Relaxed structures: P63/mmc V2AlC(0001) on Pmn21 Cu2CdGeS4(010)

14 cells of V2AlC(0001) on 2 of Cu2CdGeS4(010), with [5-4-10] along [100]; the film is strained by +0.6% and −4.9% in the plane and +1.3% along its normal. The learned potential PET-MAD placed the film on the substrate, for up to three pairs of terminations. DFT then relaxed up to 6 Å on each side of the interface, with the rest of the substrate held and the rest of the film rigid, and the same atoms of each slab alone.

The interface (28 Al, 28 C, 16 Cd, 32 Cu, 16 Ge, 64 S and 56 V atoms), relaxed in r2SCAN+rVV10:
240
Lattice="0 7.665 0 -12.5565 0 0 0 0 51.2" pbc="T T F"
S -11.72 1.771 6.888
S -5.442 1.771 6.888
S -11.716 5.896 6.89
S -5.438 5.896 6.89
Cu -9.647 1.886 7.635
Cu -3.368 1.886 7.635
Cu -9.644 5.775 7.638
Cu -3.366 5.775 7.638
S -8.484 7.663 7.747
S -2.206 7.663 7.747
Ge -12.503 0 7.976
Ge -6.225 0 7.976
Cd -12.449 3.834 8.152
S -8.747 3.831 8.243
Cd -6.17 3.834 8.152
S -2.468 3.831 8.243
S -11.927 0.004 10.175
S -5.648 0.004 10.175
Cd -9.377 7.664 10.178
Cd -3.099 7.664 10.178
Ge -9.383 3.832 10.399
Ge -3.105 3.832 10.399
S -11.614 3.834 10.561
S -5.336 3.834 10.561
Cu -12.527 1.886 11.309
Cu -6.249 1.886 11.309
Cu -12.528 5.787 11.307
Cu -6.25 5.787 11.307
S -8.525 2.065 11.447
S -2.246 2.065 11.447
S -8.525 5.601 11.447
S -2.246 5.601 11.447
S -11.664 1.768 13.441
S -5.385 1.768 13.441
S -11.664 5.897 13.441
S -5.385 5.897 13.441
Cu -9.395 1.925 13.579
Cu -3.117 1.925 13.579
Cu -9.395 5.74 13.579
Cu -3.117 5.74 13.579
S -8.455 0 14.36
S -2.177 0 14.36
Ge -12.494 0 14.536
Ge -6.216 0 14.536
Cd -12.51 3.833 14.675
S -8.772 3.833 14.695
Cd -6.231 3.833 14.675
S -2.494 3.833 14.695
S -11.911 0 16.703
Cd -9.371 0 16.723
S -5.633 0 16.703
Cd -3.092 0 16.723
Ge -9.355 3.833 16.862
Ge -3.076 3.833 16.862
S -11.594 3.833 17.038
S -5.316 3.833 17.038
Cu -12.534 1.908 17.818
Cu -6.256 1.908 17.818
Cu -12.534 5.757 17.818
Cu -6.256 5.757 17.818
S -8.525 2.065 17.956
S -2.246 2.065 17.956
S -8.525 5.601 17.956
S -2.246 5.601 17.956
S -11.664 1.768 19.95
S -5.385 1.768 19.95
S -11.664 5.897 19.95
S -5.385 5.897 19.95
Cu -9.395 1.925 20.088
Cu -3.117 1.925 20.088
Cu -9.395 5.74 20.088
Cu -3.117 5.74 20.088
S -8.455 0 20.869
S -2.177 0 20.869
Ge -12.494 0 21.045
Ge -6.216 0 21.045
Cd -12.51 3.833 21.184
S -8.772 3.833 21.204
Cd -6.231 3.833 21.184
S -2.494 3.833 21.204
S -11.911 0 23.212
Cd -9.371 0 23.232
S -5.633 0 23.212
Cd -3.092 0 23.232
Ge -9.355 3.833 23.371
Ge -3.076 3.833 23.371
S -11.594 3.833 23.547
S -5.316 3.833 23.547
Cu -12.534 1.908 24.328
Cu -6.256 1.908 24.328
Cu -12.534 5.757 24.328
Cu -6.256 5.757 24.328
S -8.525 2.065 24.465
S -2.246 2.065 24.465
S -8.525 5.601 24.465
S -2.246 5.601 24.465
S -11.649 1.769 26.485
S -5.49 1.885 26.491
Cu -3.197 2.072 26.507
S -11.65 5.859 26.451
Cu -9.361 2.007 26.646
Cu -9.296 5.584 26.551
Cu -3.203 5.627 26.602
S -5.468 5.859 26.554
Cd -0.377 3.814 27.218
S -2.281 7.611 27.262
Ge -0.077 7.646 27.441
S -8.534 0.026 27.457
Ge -6.316 0.051 27.471
S -8.685 3.794 27.874
S -2.675 3.82 27.987
Cd -6.194 3.884 28.169
Cd -3.2 1.51 29.099
Cd -9.551 5.894 29.113
S -5.508 0.393 29.592
S -11.987 7.376 29.565
Ge -5.008 3.878 31.111
Cu -0.517 6.086 31.071
Cu -5.375 6.464 31.106
Cu -6.405 1.714 31.172
Cu -12.1 1.075 31.265
S -0.451 3.762 31.426
Ge -10.482 5.138 31.35
S -2.59 1.621 31.525
S -9.672 2.206 31.546
S -7.533 4.351 31.501
S -2.906 6.163 31.45
S -8.442 7.184 31.533
V -0.975 2.255 33.139
V -2.814 0.046 33.181
V -8.241 1.101 33.169
V -3.692 2.715 33.246
V -6.419 3.268 33.236
V -9.103 3.811 33.19
V -1.831 4.974 33.18
V -4.518 5.479 33.21
V -7.286 5.986 33.159
V -5.505 0.537 33.274
V -11.809 4.466 33.311
V -9.964 6.629 33.31
V -0.057 7.211 33.342
V -10.898 1.673 33.369
C -3.373 4.361 34.338
C -6.069 4.91 34.349
C -6.983 0.002 34.364
C -9.681 0.578 34.438
C -2.506 1.671 34.411
C -5.199 2.171 34.37
C -7.906 2.751 34.386
C -10.605 3.316 34.427
C -0.723 3.855 34.438
C -8.782 5.489 34.371
C -1.604 6.598 34.371
C -4.296 7.11 34.366
C -12.411 1.128 34.476
C -11.48 6.066 34.459
V -4.02 1.067 35.529
V -6.716 1.627 35.507
V -2.231 3.285 35.53
V -4.905 3.809 35.504
V -7.598 4.373 35.515
V -10.267 4.937 35.54
V -3.119 6.001 35.518
V -5.805 6.531 35.494
V -8.473 7.124 35.531
V -11.184 0.021 35.594
V -1.363 0.544 35.554
V -9.387 2.211 35.562
V -12.103 2.748 35.579
V -0.449 5.486 35.556
Al -5.533 0.511 37.71
Al -8.224 1.059 37.71
Al -10.914 1.606 37.71
Al -1.048 2.154 37.71
Al -3.739 2.701 37.71
Al -6.43 3.249 37.71
Al -9.121 3.796 37.71
Al -11.811 4.344 37.71
Al -1.945 4.891 37.71
Al -4.636 5.439 37.71
Al -7.327 5.986 37.71
Al -10.018 6.534 37.71
Al -0.152 7.081 37.71
Al -2.842 7.629 37.71
V -1.333 0.539 39.875
V -4.024 1.087 39.875
V -6.715 1.634 39.875
V -9.405 2.182 39.875
V -12.096 2.729 39.875
V -2.23 3.277 39.875
V -4.921 3.824 39.875
V -7.612 4.372 39.875
V -10.302 4.919 39.875
V -0.436 5.467 39.875
V -3.127 6.014 39.875
V -5.818 6.562 39.875
V -8.508 7.109 39.875
V -11.199 7.657 39.875
C -9.698 0.547 41.031
C -12.389 1.094 41.031
C -2.523 1.642 41.031
C -5.213 2.189 41.031
C -7.904 2.737 41.031
C -10.595 3.284 41.031
C -0.729 3.832 41.031
C -3.42 4.379 41.031
C -6.11 4.927 41.031
C -8.801 5.474 41.031
C -11.492 6.022 41.031
C -1.626 6.569 41.031
C -4.316 7.117 41.031
C -7.007 7.664 41.031
V -2.817 0.004 42.173
V -5.508 0.552 42.173
V -8.198 1.099 42.173
V -10.889 1.647 42.173
V -1.023 2.194 42.173
V -3.714 2.742 42.173
V -6.405 3.289 42.173
V -9.095 3.837 42.173
V -11.786 4.384 42.173
V -1.92 4.932 42.173
V -4.611 5.479 42.173
V -7.302 6.027 42.173
V -9.992 6.574 42.173
V -0.127 7.122 42.173
Al -11.175 0.021 44.383
Al -1.309 0.569 44.383
Al -4 1.117 44.383
Al -6.691 1.664 44.383
Al -9.381 2.212 44.383
Al -12.072 2.759 44.383
Al -2.206 3.307 44.383
Al -4.897 3.854 44.383
Al -7.588 4.402 44.383
Al -10.278 4.949 44.383
Al -0.412 5.497 44.383
Al -3.103 6.044 44.383
Al -5.794 6.592 44.383
Al -8.485 7.139 44.383

The strained slab of P63/mmc V2AlC(0001) alone (28 Al, 28 C and 56 V atoms), relaxed in r2SCAN+rVV10:
112
Lattice="0 7.665 0 -12.5565 0 0 0 0 25.6" pbc="T T F"
V -2.793 0.03 7.248
V -5.483 0.578 7.248
V -8.174 1.125 7.248
V -10.865 1.672 7.248
V -0.999 2.22 7.248
V -3.689 2.768 7.248
V -6.381 3.315 7.249
V -9.071 3.862 7.248
V -11.761 4.41 7.248
V -1.896 4.957 7.248
V -4.586 5.505 7.248
V -7.277 6.052 7.248
V -9.968 6.6 7.248
V -0.102 7.147 7.248
C -6.991 0.012 8.333
C -9.681 0.56 8.333
C -12.372 1.107 8.334
C -2.506 1.655 8.334
C -5.197 2.202 8.333
C -7.888 2.75 8.334
C -10.578 3.297 8.334
C -0.712 3.845 8.333
C -3.403 4.392 8.334
C -6.094 4.94 8.333
C -8.784 5.487 8.333
C -11.475 6.035 8.333
C -1.609 6.582 8.333
C -4.3 7.13 8.333
V -1.322 0.546 9.501
V -4.013 1.094 9.501
V -6.703 1.641 9.501
V -9.394 2.189 9.501
V -12.085 2.736 9.501
V -2.219 3.284 9.501
V -4.909 3.831 9.501
V -7.6 4.379 9.501
V -10.291 4.926 9.501
V -0.425 5.474 9.501
V -3.116 6.021 9.501
V -5.806 6.569 9.501
V -8.497 7.116 9.501
V -11.188 7.664 9.501
Al -5.524 0.516 11.682
Al -8.215 1.063 11.682
Al -10.906 1.611 11.682
Al -1.04 2.158 11.682
Al -3.731 2.706 11.682
Al -6.421 3.253 11.682
Al -9.112 3.801 11.682
Al -11.803 4.348 11.682
Al -1.937 4.896 11.682
Al -4.628 5.443 11.682
Al -7.318 5.991 11.682
Al -10.009 6.538 11.682
Al -0.143 7.086 11.682
Al -2.834 7.633 11.682
V -1.325 0.544 13.847
V -4.016 1.091 13.847
V -6.706 1.639 13.847
V -9.397 2.186 13.847
V -12.088 2.734 13.847
V -2.222 3.281 13.847
V -4.912 3.829 13.847
V -7.603 4.376 13.847
V -10.294 4.924 13.847
V -0.428 5.471 13.847
V -3.119 6.019 13.847
V -5.809 6.566 13.847
V -8.5 7.114 13.847
V -11.191 7.661 13.847
C -6.999 0.003 15.003
C -9.689 0.551 15.003
C -12.38 1.098 15.003
C -2.514 1.646 15.003
C -5.205 2.193 15.003
C -7.895 2.741 15.003
C -10.586 3.288 15.003
C -0.72 3.836 15.003
C -3.411 4.383 15.003
C -6.102 4.931 15.003
C -8.792 5.478 15.003
C -11.483 6.026 15.003
C -1.617 6.573 15.003
C -4.308 7.121 15.003
V -2.809 0.008 16.145
V -5.499 0.556 16.145
V -8.19 1.103 16.145
V -10.881 1.651 16.145
V -1.015 2.198 16.145
V -3.706 2.746 16.145
V -6.396 3.293 16.145
V -9.087 3.841 16.145
V -11.778 4.388 16.145
V -1.912 4.936 16.145
V -4.602 5.483 16.145
V -7.293 6.031 16.145
V -9.984 6.578 16.145
V -0.118 7.126 16.145
Al -11.167 0.026 18.356
Al -1.301 0.573 18.356
Al -3.991 1.121 18.356
Al -6.682 1.668 18.356
Al -9.373 2.216 18.356
Al -12.064 2.763 18.356
Al -2.198 3.311 18.356
Al -4.888 3.858 18.356
Al -7.579 4.406 18.356
Al -10.27 4.953 18.356
Al -0.404 5.501 18.356
Al -3.095 6.048 18.356
Al -5.785 6.596 18.356
Al -8.476 7.143 18.356
